Relaxed structures from a DFT study of SiH adsorbed on Si-terminated Mo5Si3(110)

They can include metastable forms and reference structures, such as a clean host or a free molecule. Learned potentials proposed many of the starting structures, and made any amorphous part.

A slab (HMo30Si25), relaxed in rev-vdW-DF2 with the first 21 atoms held:
56
Lattice="10.0396 0 0 -0.743 10.012 0 0 0 22.5" pbc="T T F"
Si 9.141 0.834 6
Si 7.344 2.503 6
Si 5.547 4.172 6
Si 3.75 5.84 6
Si 1.953 7.509 6
Si 0.156 9.178 6
Mo 6.842 0.161 7.01
Mo 1.4 1.508 7.01
Mo 3.248 3.498 7.01
Mo 7.846 4.845 7.01
Mo -0.346 6.835 7.01
Mo 4.251 8.183 7.01
Si 4.121 0.834 7.129
Si 0.527 4.172 7.129
Si 6.973 7.509 7.129
Mo 8.93 2.409 8.058
Mo 5.758 2.597 8.058
Mo 5.335 5.746 8.058
Mo 2.164 5.935 8.058
Mo 1.741 9.083 8.058
Mo 8.61 9.272 8.058
Mo 4.999 0.02 9.429
Si 0.798 0.835 9.396
Si 7.463 0.834 9.373
Mo 3.232 1.66 9.436
Si 3.875 4.149 9.397
Si 7.214 4.18 9.378
Mo -0.364 4.999 9.423
Mo 7.85 6.694 9.424
Si 0.27 7.514 9.378
Si 3.626 7.513 9.373
Mo 6.086 8.332 9.429
Mo 1.403 3.358 9.498
Mo 8.952 2.43 10.71
Mo 5.748 2.599 10.737
Mo 5.329 5.758 10.713
Mo 2.144 5.912 10.71
Mo 1.738 9.094 10.737
Mo 8.597 9.278 10.713
Mo 6.823 0.161 11.728
Mo 7.826 4.853 11.736
Mo -0.356 6.855 11.736
Mo 4.25 8.202 11.727
Si 4.115 0.84 11.792
Si 6.97 7.511 11.829
Mo 1.328 1.464 11.869
Mo 3.287 3.574 11.869
Si 0.454 4.24 11.871
Si 7.358 2.509 12.737
Si 1.948 7.495 12.737
Si 9.082 0.827 12.759
Si 5.583 4.191 12.797
Si 3.753 5.9 12.759
Si 0.139 9.14 12.797
Si 1.744 3.042 13.678
H 1.258 3.493 15.024

A slab (HMo30Si25), relaxed in rev-vdW-DF2 with the first 21 atoms held:
56
Lattice="10.0396 0 0 -0.743 10.012 0 0 0 22.5" pbc="T T F"
Si 9.141 0.834 6
Si 7.344 2.503 6
Si 5.547 4.172 6
Si 3.75 5.84 6
Si 1.953 7.509 6
Si 0.156 9.178 6
Mo 6.842 0.161 7.01
Mo 1.4 1.508 7.01
Mo 3.248 3.498 7.01
Mo 7.846 4.845 7.01
Mo -0.346 6.835 7.01
Mo 4.251 8.183 7.01
Si 4.121 0.834 7.129
Si 0.527 4.172 7.129
Si 6.973 7.509 7.129
Mo 8.93 2.409 8.058
Mo 5.758 2.597 8.058
Mo 5.335 5.746 8.058
Mo 2.164 5.935 8.058
Mo 1.741 9.083 8.058
Mo 8.61 9.272 8.058
Mo 4.998 0.02 9.424
Si 0.775 0.839 9.373
Si 7.459 0.84 9.377
Mo 3.234 1.658 9.429
Mo 1.405 3.357 9.429
Si 3.869 4.172 9.373
Si 7.243 4.172 9.397
Mo -0.362 4.997 9.435
Si 0.281 7.486 9.397
Si 3.62 7.518 9.377
Mo 6.081 8.337 9.423
Mo 7.849 6.696 9.499
Mo 8.926 2.419 10.736
Mo 5.746 2.603 10.713
Mo 5.357 5.769 10.71
Mo 2.154 5.937 10.736
Mo 1.735 9.096 10.713
Mo 8.588 9.249 10.71
Mo 6.832 0.182 11.735
Mo 1.397 1.527 11.727
Mo 3.229 3.499 11.727
Mo 4.231 8.191 11.735
Si 4.118 0.837 11.829
Si 0.521 4.178 11.792
Mo 7.774 4.801 11.869
Mo -0.306 6.91 11.869
Si 6.898 7.578 11.875
Si 9.136 0.82 12.738
Si 3.764 5.847 12.738
Si 7.327 2.466 12.798
Si 5.489 4.165 12.758
Si 1.989 7.528 12.797
Si 0.159 9.237 12.758
Si 8.188 6.38 13.678
H 7.71 6.825 15.029

A slab (HMo30Si25), relaxed in rev-vdW-DF2 with the first 21 atoms held:
56
Lattice="10.0396 0 0 -0.743 10.012 0 0 0 22.5" pbc="T T F"
Si 9.141 0.834 6
Si 7.344 2.503 6
Si 5.547 4.172 6
Si 3.75 5.84 6
Si 1.953 7.509 6
Si 0.156 9.178 6
Mo 6.842 0.161 7.01
Mo 1.4 1.508 7.01
Mo 3.248 3.498 7.01
Mo 7.846 4.845 7.01
Mo -0.346 6.835 7.01
Mo 4.251 8.183 7.01
Si 4.121 0.834 7.129
Si 0.527 4.172 7.129
Si 6.973 7.509 7.129
Mo 8.93 2.409 8.058
Mo 5.758 2.597 8.058
Mo 5.335 5.746 8.058
Mo 2.164 5.935 8.058
Mo 1.741 9.083 8.058
Mo 8.61 9.272 8.058
Mo 5 0.016 9.434
Si 0.767 0.84 9.382
Si 7.454 0.857 9.386
Mo 3.24 1.65 9.434
Mo 1.409 3.354 9.426
Si 3.897 4.16 9.386
Si 7.212 4.163 9.38
Mo -0.358 4.99 9.412
Mo 7.855 6.687 9.412
Si 0.279 7.508 9.386
Si 3.632 7.502 9.382
Mo 6.092 8.328 9.426
Mo 2.134 5.914 10.72
Mo 1.761 9.104 10.745
Mo 8.592 9.241 10.72
Mo 8.942 2.43 10.754
Mo 5.756 2.595 10.802
Mo 5.355 5.76 10.754
Mo 6.82 0.08 11.719
Mo 1.409 1.525 11.733
Mo 3.169 3.47 11.72
Mo 7.879 4.882 11.746
Mo 4.268 8.193 11.733
Si 4.124 0.838 11.843
Si 0.501 4.177 11.823
Mo -0.346 6.835 11.761
Si 6.979 7.484 11.823
Si 9.141 0.797 12.733
Si 3.713 5.837 12.733
Si 7.325 2.369 12.842
Si 5.414 4.143 12.841
Si 1.95 7.507 12.764
Si 0.154 9.175 12.764
Si 7.326 4.286 14.131
H 7.462 4.432 15.613

A slab (HMo30Si25), relaxed in rev-vdW-DF2 with the first 21 atoms held:
56
Lattice="10.0396 0 0 -0.743 10.012 0 0 0 22.5" pbc="T T F"
Si 9.141 0.834 6
Si 7.344 2.503 6
Si 5.547 4.172 6
Si 3.75 5.84 6
Si 1.953 7.509 6
Si 0.156 9.178 6
Mo 6.842 0.161 7.01
Mo 1.4 1.508 7.01
Mo 3.248 3.498 7.01
Mo 7.846 4.845 7.01
Mo -0.346 6.835 7.01
Mo 4.251 8.183 7.01
Si 4.121 0.834 7.129
Si 0.527 4.172 7.129
Si 6.973 7.509 7.129
Mo 8.93 2.409 8.058
Mo 5.758 2.597 8.058
Mo 5.335 5.746 8.058
Mo 2.164 5.935 8.058
Mo 1.741 9.083 8.058
Mo 8.61 9.272 8.058
Mo 4.995 0.017 9.436
Si 0.786 0.844 9.388
Si 7.45 0.816 9.365
Mo 3.242 1.665 9.436
Mo 1.407 3.352 9.424
Si 3.864 4.19 9.379
Si 7.229 4.183 9.388
Mo -0.355 4.988 9.424
Mo 7.866 6.694 9.435
Si 0.298 7.501 9.379
Si 3.635 7.519 9.38
Mo 6.093 8.32 9.436
Mo 8.905 2.382 10.673
Mo 5.735 2.598 10.706
Mo 5.39 5.745 10.745
Mo 2.187 5.959 10.719
Mo 1.735 9.138 10.746
Mo 8.611 9.249 10.706
Mo 6.8 0.115 11.723
Mo 3.282 3.494 11.739
Si 0.615 4.266 11.748
Mo -0.351 6.866 11.738
Mo 4.252 8.183 11.744
Mo 1.38 1.559 11.764
Mo 7.898 4.83 11.763
Si 4.1 0.851 11.85
Si 6.991 7.489 11.851
Si 9.039 0.706 12.802
Si 7.222 2.393 12.801
Si 5.557 4.181 12.795
Si 3.763 5.848 12.769
Si 1.959 7.522 12.769
Si 0.162 9.186 12.794
Si 9.489 3.014 13.363
H -0.242 3.343 14.788

A slab (HMo30Si25), relaxed in rev-vdW-DF2 with the first 21 atoms held:
56
Lattice="10.0396 0 0 -0.743 10.012 0 0 0 22.5" pbc="T T F"
Si 9.141 0.834 6
Si 7.344 2.503 6
Si 5.547 4.172 6
Si 3.75 5.84 6
Si 1.953 7.509 6
Si 0.156 9.178 6
Mo 6.842 0.161 7.01
Mo 1.4 1.508 7.01
Mo 3.248 3.498 7.01
Mo 7.846 4.845 7.01
Mo -0.346 6.835 7.01
Mo 4.251 8.183 7.01
Si 4.121 0.834 7.129
Si 0.527 4.172 7.129
Si 6.973 7.509 7.129
Mo 8.93 2.409 8.058
Mo 5.758 2.597 8.058
Mo 5.335 5.746 8.058
Mo 2.164 5.935 8.058
Mo 1.741 9.083 8.058
Mo 8.61 9.272 8.058
Mo 5.008 0.01 9.428
Si 0.778 0.831 9.377
Si 7.474 0.831 9.375
Mo 3.243 1.649 9.423
Mo 1.417 3.346 9.429
Si 3.874 4.169 9.375
Si 7.221 4.193 9.389
Mo 7.865 6.688 9.438
Si 0.264 7.507 9.395
Si 3.63 7.505 9.372
Mo 6.098 8.328 9.429
Mo -0.348 4.987 9.505
Mo 8.953 2.44 10.714
Mo 5.753 2.58 10.701
Mo 5.339 5.748 10.734
Mo 2.132 5.927 10.721
Mo 1.759 9.09 10.706
Mo 8.624 9.252 10.744
Mo 6.851 0.144 11.724
Mo 1.416 1.496 11.727
Mo 3.273 3.492 11.729
Mo 4.288 8.194 11.718
Si 4.125 0.837 11.836
Mo 7.816 4.811 11.822
Si 6.98 7.502 11.808
Si 0.616 4.115 11.905
Mo -0.316 6.847 11.893
Si 9.147 0.853 12.741
Si 7.328 2.453 12.737
Si 3.732 5.839 12.742
Si 2.03 7.559 12.739
Si 5.524 4.152 12.783
Si 0.19 9.215 12.794
H -0.185 6.52 13.709
Si 9.303 4.978 13.816
